Relaxed surfaces of Co (P63/mmc)

Miller indices refer to the conventional cell with roughly a = 2.5 Å, c = 4.1 Å. A slab's termination, or an adsorbate's site, needn't be the most stable one. Unless it was free, the lattice is the bulk crystal's, which may come from another functional.

A (0001) slab with S added as an adsorbate (Co42S, net moment 74.6 μB), relaxed in r2SCAN with the first 21 atoms held:
43
Lattice="-1.2355 6.4201 0 -6.1777 2.14 0 0 0 24.0646" pbc="T T F"
Co -1.236 0.713 5.791
Co -4.942 2.853 5.791
Co -2.471 2.853 5.791
Co -6.178 4.993 5.791
Co -3.707 4.993 5.791
Co -1.236 4.993 5.791
Co -4.942 7.133 5.791
Co -2.471 1.427 7.718
Co -6.178 3.567 7.718
Co -3.707 3.567 7.718
Co -1.236 3.567 7.718
Co -4.942 5.707 7.718
Co -2.471 5.707 7.718
Co -6.178 7.847 7.718
Co -1.236 0.713 9.8
Co -4.942 2.853 9.8
Co -2.471 2.853 9.8
Co -6.178 4.993 9.8
Co -3.707 4.993 9.8
Co -1.236 4.993 9.8
Co -4.942 7.133 9.8
Co -3.707 3.567 11.748
Co -2.47 1.426 11.769
Co -6.179 3.566 11.769
Co -1.235 3.567 11.76
Co -4.943 5.707 11.76
Co -2.471 5.708 11.769
Co -6.178 7.846 11.76
Co -2.467 2.849 13.822
Co -4.948 2.852 13.822
Co -6.173 4.991 13.831
Co -3.705 4.999 13.822
Co -1.24 4.99 13.831
Co -4.943 7.139 13.831
Co -1.236 0.713 13.879
Co -3.707 3.567 15.719
Co -1.233 3.572 15.74
Co -4.948 5.706 15.74
Co -6.175 7.842 15.74
Co -2.519 1.461 15.822
Co -6.124 3.591 15.822
Co -2.477 5.648 15.822
S -1.236 0.713 17.444
